Relaxed structures from a DFT study of cyclo[CCHCHCHCH] adsorbed on Al/Ni-terminated NiAl(110) precovered with 12.8 Al per nm²

They can include metastable forms and reference structures, such as a clean host or a free molecule. Learned potentials proposed many of the starting structures, and made any amorphous part.

A slab (Al44C5H4Ni32), relaxed in rev-vdW-DF2 with the first 32 atoms held:
85
Lattice="9.9787 0 0 -3.3262 9.408 0 0 0 25" pbc="T T F"
Ni 0 0 6
Al 2.495 0 6
Ni 4.989 0 6
Al 7.484 0 6
Al -0.832 2.352 6
Ni 1.663 2.352 6
Al 4.158 2.352 6
Ni 6.652 2.352 6
Ni -1.663 4.704 6
Al 0.832 4.704 6
Ni 3.326 4.704 6
Al 5.821 4.704 6
Al -2.495 7.056 6
Ni 0 7.056 6
Al 2.495 7.056 6
Ni 4.989 7.056 6
Al 0.832 1.176 8.037
Ni 3.326 1.176 8.037
Al 5.821 1.176 8.037
Ni 8.316 1.176 8.037
Ni 0 3.528 8.037
Al 2.495 3.528 8.037
Ni 4.989 3.528 8.037
Al 7.484 3.528 8.037
Al -0.832 5.88 8.037
Ni 1.663 5.88 8.037
Al 4.158 5.88 8.037
Ni 6.653 5.88 8.037
Ni -1.663 8.232 8.037
Al 0.832 8.232 8.037
Ni 3.326 8.232 8.037
Al 5.821 8.232 8.037
Al 4.163 2.349 10.03
Al 0.837 4.721 10.03
Al 5.825 4.706 10.023
Al 2.487 7.05 10.018
Al 7.497 0.009 10.076
Ni 6.66 2.349 10.073
Al 9.14 2.333 10.064
Ni 1.668 2.362 10.076
Ni 3.325 4.685 10.07
Ni 8.309 4.704 10.084
Al -2.493 7.069 10.092
Ni -0.011 7.064 10.082
Ni 4.992 7.061 10.078
Al -0.85 9.394 10.072
Ni 1.66 9.407 10.072
Ni 6.648 9.405 10.095
Ni 3.346 1.198 12.04
Ni 5.012 3.542 11.98
Ni 0.027 3.572 11.991
Ni 1.628 5.947 12.014
Ni 3.292 8.164 12.028
Al 5.869 1.142 12.105
Al 0.857 1.205 12.112
Al 7.513 3.51 12.135
Ni 6.59 5.817 12.092
Al -0.874 5.892 12.127
Al 4.13 5.859 12.101
Al 5.8 8.203 12.127
Al 0.822 8.28 12.145
Ni 8.362 1.16 12.187
Al 2.503 3.55 12.182
Ni -1.665 8.24 12.203
Al 4.304 2.281 13.972
Al 0.812 4.732 14.037
Al -0.577 2.555 14.134
Al 3.948 9.178 14.138
Al 2.529 0.268 14.195
Al 5.773 4.686 14.166
Al 7.291 6.874 14.198
Al 2.516 6.993 14.151
Al 9.855 0.004 14.542
Al -0.12 7.126 14.602
Al 6.902 2.283 14.66
Al 3.257 4.539 15.007
C 3.341 1.467 15.641
H 1.651 2.885 16.137
H 5.146 0.333 16.33
C 2.702 2.634 16.291
C 4.45 1.154 16.503
C 3.421 2.935 17.475
C 4.505 2.046 17.583
H 3.156 3.715 18.189
H 5.259 2.049 18.368

A slab (Al44C5H4Ni32), relaxed in rev-vdW-DF2 with the first 32 atoms held:
85
Lattice="9.9787 0 0 -3.3262 9.408 0 0 0 25" pbc="T T F"
Ni 0 0 6
Al 2.495 0 6
Ni 4.989 0 6
Al 7.484 0 6
Al -0.832 2.352 6
Ni 1.663 2.352 6
Al 4.158 2.352 6
Ni 6.652 2.352 6
Ni -1.663 4.704 6
Al 0.832 4.704 6
Ni 3.326 4.704 6
Al 5.821 4.704 6
Al -2.495 7.056 6
Ni 0 7.056 6
Al 2.495 7.056 6
Ni 4.989 7.056 6
Al 0.832 1.176 8.037
Ni 3.326 1.176 8.037
Al 5.821 1.176 8.037
Ni 8.316 1.176 8.037
Ni 0 3.528 8.037
Al 2.495 3.528 8.037
Ni 4.989 3.528 8.037
Al 7.484 3.528 8.037
Al -0.832 5.88 8.037
Ni 1.663 5.88 8.037
Al 4.158 5.88 8.037
Ni 6.653 5.88 8.037
Ni -1.663 8.232 8.037
Al 0.832 8.232 8.037
Ni 3.326 8.232 8.037
Al 5.821 8.232 8.037
Al 4.173 2.363 10.03
Al 0.827 4.708 10.03
Al 5.818 4.695 10.018
Al 2.496 7.061 10.023
Al 7.496 0.006 10.093
Ni 6.664 2.344 10.082
Al 9.14 2.33 10.072
Ni 1.671 2.36 10.076
Ni -1.663 4.701 10.072
Ni 3.309 4.696 10.07
Al -2.49 7.072 10.076
Ni -0.005 7.062 10.073
Ni 4.994 7.06 10.078
Al -0.847 9.394 10.064
Ni 1.666 9.402 10.084
Ni 6.652 9.404 10.095
Ni 3.36 1.216 11.991
Ni 5.065 3.517 12.013
Ni 0.015 3.554 12.041
Ni 6.6 5.824 12.028
Ni 1.669 5.906 11.979
Al 5.848 1.14 12.127
Al 0.851 1.209 12.112
Al 7.533 3.535 12.145
Al 4.148 5.847 12.101
Al -0.879 5.914 12.105
Ni 3.288 8.152 12.092
Al 5.801 8.203 12.127
Al 0.806 8.254 12.135
Ni 8.325 1.177 12.204
Al 2.513 3.542 12.182
Ni -1.693 8.27 12.188
Al 4.192 2.343 14.037
Al 0.717 4.819 13.971
Al 2.603 0.309 14.134
Al 7.337 6.781 14.139
Al -0.588 2.476 14.197
Al 5.756 4.702 14.151
Al 2.494 7.006 14.165
Al 4.052 9.165 14.197
Al -3.28 9.293 14.541
Al 6.761 2.262 14.603
Al -0.149 7.269 14.658
Al 3.196 4.585 15.005
C 0.273 3.642 15.643
H 2.175 2.521 16.136
C 1.588 3.429 16.29
H -1.395 4.969 16.332
C -0.388 4.587 16.503
C 1.637 4.212 17.47
C 0.439 4.939 17.579
H 2.463 4.224 18.182
H 0.193 5.655 18.361

A slab (Al44C5H4Ni32), relaxed in rev-vdW-DF2 with the first 32 atoms held:
85
Lattice="9.9787 0 0 -3.3262 9.408 0 0 0 25" pbc="T T F"
Ni 0 0 6
Al 2.495 0 6
Ni 4.989 0 6
Al 7.484 0 6
Al -0.832 2.352 6
Ni 1.663 2.352 6
Al 4.158 2.352 6
Ni 6.652 2.352 6
Ni -1.663 4.704 6
Al 0.832 4.704 6
Ni 3.326 4.704 6
Al 5.821 4.704 6
Al -2.495 7.056 6
Ni 0 7.056 6
Al 2.495 7.056 6
Ni 4.989 7.056 6
Al 0.832 1.176 8.037
Ni 3.326 1.176 8.037
Al 5.821 1.176 8.037
Ni 8.316 1.176 8.037
Ni 0 3.528 8.037
Al 2.495 3.528 8.037
Ni 4.989 3.528 8.037
Al 7.484 3.528 8.037
Al -0.832 5.88 8.037
Ni 1.663 5.88 8.037
Al 4.158 5.88 8.037
Ni 6.653 5.88 8.037
Ni -1.663 8.232 8.037
Al 0.832 8.232 8.037
Ni 3.326 8.232 8.037
Al 5.821 8.232 8.037
Al 4.162 2.344 10.017
Ni 3.356 4.699 10.027
Al 5.835 4.684 10.037
Ni -0.029 7.064 9.999
Ni 1.669 9.391 10.044
Al 2.466 0.006 10.073
Ni 9.967 0.002 10.076
Ni 6.654 2.334 10.077
Al 9.14 2.341 10.058
Ni 1.656 2.375 10.085
Ni -1.626 4.717 10.087
Al 0.859 4.742 10.092
Al 2.479 7.019 10.12
Ni 4.981 7.042 10.085
Al -2.483 7.085 10.076
Al 4.159 9.4 10.057
Ni 3.331 1.264 12.029
Ni 5.016 3.433 11.998
Ni 6.666 5.844 11.991
Al 0.773 8.23 11.972
Al 0.854 1.184 12.127
Ni 8.288 1.157 12.081
Ni 0.002 3.498 12.056
Al 7.505 3.517 12.131
Al 2.485 3.628 12.079
Al -0.778 5.873 12.112
Al 4.165 5.879 12.126
Al 5.848 8.207 12.126
Ni 3.36 8.265 12.098
Al 5.793 1.116 12.172
Ni -1.661 8.267 12.264
Ni 1.771 6.04 12.769
Al 5.795 4.701 14.024
Al 2.973 0.133 14.177
Al -0.775 2.314 14.163
Al 3.981 2.568 14.179
Al 7.276 6.814 14.154
Al 2.155 7.966 14.162
Al 4.439 9.288 14.25
Al 0.78 4.362 14.252
Al 6.613 2.315 14.605
Al -0.156 6.885 14.588
Al -2.902 9.357 14.626
Al 3.245 5.237 14.656
C 3.473 8.216 15.712
H 4.886 6.501 15.991
C 3.852 6.837 16.132
H 5.3 0.175 16.65
C 2.509 8.631 16.683
C 3.148 6.555 17.349
C 2.309 7.624 17.651
H 3.264 5.644 17.936
H 1.608 7.678 18.482

A slab (Al44C5H4Ni32), relaxed in rev-vdW-DF2 with the first 32 atoms held:
85
Lattice="9.9787 0 0 -3.3262 9.408 0 0 0 25" pbc="T T F"
Ni 0 0 6
Al 2.495 0 6
Ni 4.989 0 6
Al 7.484 0 6
Al -0.832 2.352 6
Ni 1.663 2.352 6
Al 4.158 2.352 6
Ni 6.652 2.352 6
Ni -1.663 4.704 6
Al 0.832 4.704 6
Ni 3.326 4.704 6
Al 5.821 4.704 6
Al -2.495 7.056 6
Ni 0 7.056 6
Al 2.495 7.056 6
Ni 4.989 7.056 6
Al 0.832 1.176 8.037
Ni 3.326 1.176 8.037
Al 5.821 1.176 8.037
Ni 8.316 1.176 8.037
Ni 0 3.528 8.037
Al 2.495 3.528 8.037
Ni 4.989 3.528 8.037
Al 7.484 3.528 8.037
Al -0.832 5.88 8.037
Ni 1.663 5.88 8.037
Al 4.158 5.88 8.037
Ni 6.653 5.88 8.037
Ni -1.663 8.232 8.037
Al 0.832 8.232 8.037
Ni 3.326 8.232 8.037
Al 5.821 8.232 8.037
Ni 6.648 2.341 10.04
Ni 1.653 2.354 10.042
Al 4.161 2.378 10.026
Al 0.84 4.72 10.041
Al 5.821 4.702 10.035
Ni 4.984 0.014 10.076
Al 9.133 2.321 10.057
Ni -1.658 4.703 10.063
Ni 3.329 4.732 10.058
Al -2.486 7.063 10.105
Ni 0.002 7.057 10.065
Al 2.5 7.078 10.079
Ni 4.994 7.051 10.094
Al -0.853 9.385 10.084
Al 4.159 9.404 10.084
Ni 6.638 9.392 10.088
Ni 3.398 1.229 11.997
Ni -0.012 3.537 12.003
Ni 5.022 3.527 12.041
Al 0.895 1.198 12.081
Al 5.861 1.197 12.127
Al 7.495 3.48 12.087
Al 2.474 3.564 12.085
Ni 6.601 5.78 12.092
Al -0.875 5.878 12.117
Ni 1.622 5.907 12.057
Al 4.118 5.877 12.148
Al 5.828 8.171 12.128
Al 0.812 8.257 12.107
Ni 8.343 1.13 12.178
Ni 3.33 8.276 12.187
Ni -1.687 8.231 12.287
Al 4.08 2.449 14.011
Al 2.739 0.257 14.139
Al -0.708 2.443 14.064
Al 0.739 4.635 14.084
Al 5.814 4.606 14.145
Al 2.461 7.13 14.121
Al 7.258 6.789 14.213
Al 4.175 9.307 14.23
Al -3.123 9.361 14.461
Al -0.161 7.123 14.612
Al 3.243 4.762 14.833
Al 7.094 2.822 15.675
C 7.078 0.664 16.049
H 4.84 0.898 16.044
C 5.798 1.16 16.491
H 9.105 1.111 16.927
C 8.025 1.242 16.972
C 5.965 2.051 17.584
C 7.357 2.104 17.881
H 5.176 2.604 18.089
H 7.824 2.692 18.668

A slab (Al44C5H4Ni32), relaxed in rev-vdW-DF2 with the first 32 atoms held:
85
Lattice="9.9787 0 0 -3.3262 9.408 0 0 0 25" pbc="T T F"
Ni 0 0 6
Al 2.495 0 6
Ni 4.989 0 6
Al 7.484 0 6
Al -0.832 2.352 6
Ni 1.663 2.352 6
Al 4.158 2.352 6
Ni 6.652 2.352 6
Ni -1.663 4.704 6
Al 0.832 4.704 6
Ni 3.326 4.704 6
Al 5.821 4.704 6
Al -2.495 7.056 6
Ni 0 7.056 6
Al 2.495 7.056 6
Ni 4.989 7.056 6
Al 0.832 1.176 8.037
Ni 3.326 1.176 8.037
Al 5.821 1.176 8.037
Ni 8.316 1.176 8.037
Ni 0 3.528 8.037
Al 2.495 3.528 8.037
Ni 4.989 3.528 8.037
Al 7.484 3.528 8.037
Al -0.832 5.88 8.037
Ni 1.663 5.88 8.037
Al 4.158 5.88 8.037
Ni 6.653 5.88 8.037
Ni -1.663 8.232 8.037
Al 0.832 8.232 8.037
Ni 3.326 8.232 8.037
Al 5.821 8.232 8.037
Al 0.837 4.701 10.03
Al -2.49 7.074 10.03
Al 2.499 7.058 10.023
Al -0.839 9.402 10.018
Ni 4.992 0.005 10.078
Al 7.485 0.013 10.093
Ni 9.967 0.008 10.082
Ni 6.648 2.349 10.095
Al 9.129 2.338 10.072
Ni 1.66 2.351 10.072
Al 4.171 2.362 10.076
Ni -1.658 4.714 10.076
Ni 3.333 4.701 10.073
Al 5.813 4.685 10.064
Ni -0.002 7.037 10.07
Ni 4.983 7.056 10.084
Ni 3.291 1.108 12.028
Ni 0.02 3.551 12.04
Ni 1.685 5.894 11.98
Ni 6.679 5.924 11.991
Ni -1.699 8.299 12.014
Al 5.8 1.147 12.126
Al 0.822 1.224 12.146
Al 2.542 3.494 12.105
Al 7.509 3.557 12.112
Al 4.186 5.862 12.135
Al 0.803 8.211 12.101
Ni 3.263 8.169 12.092
Al 5.778 8.244 12.127
Ni 8.313 1.185 12.203
Ni 5.035 3.512 12.189
Al -0.824 5.902 12.183
Al 0.978 4.633 13.972
Al 7.465 7.084 14.037
Al 3.948 2.121 14.139
Al 6.076 4.908 14.134
Al -0.797 2.619 14.195
Al 2.446 7.037 14.166
Al 3.965 9.226 14.197
Al -0.811 9.345 14.151
Al 6.529 2.355 14.541
Al 9.858 0.069 14.602
Al 3.577 4.634 14.659
Al -0.07 6.891 15.008
C 0.016 3.817 15.641
H -1.674 5.236 16.14
H 1.82 2.68 16.328
C -0.622 4.984 16.293
C 1.125 3.502 16.502
C 0.098 5.284 17.476
C 1.181 4.394 17.582
H -0.166 6.064 18.191
H 1.936 4.395 18.367
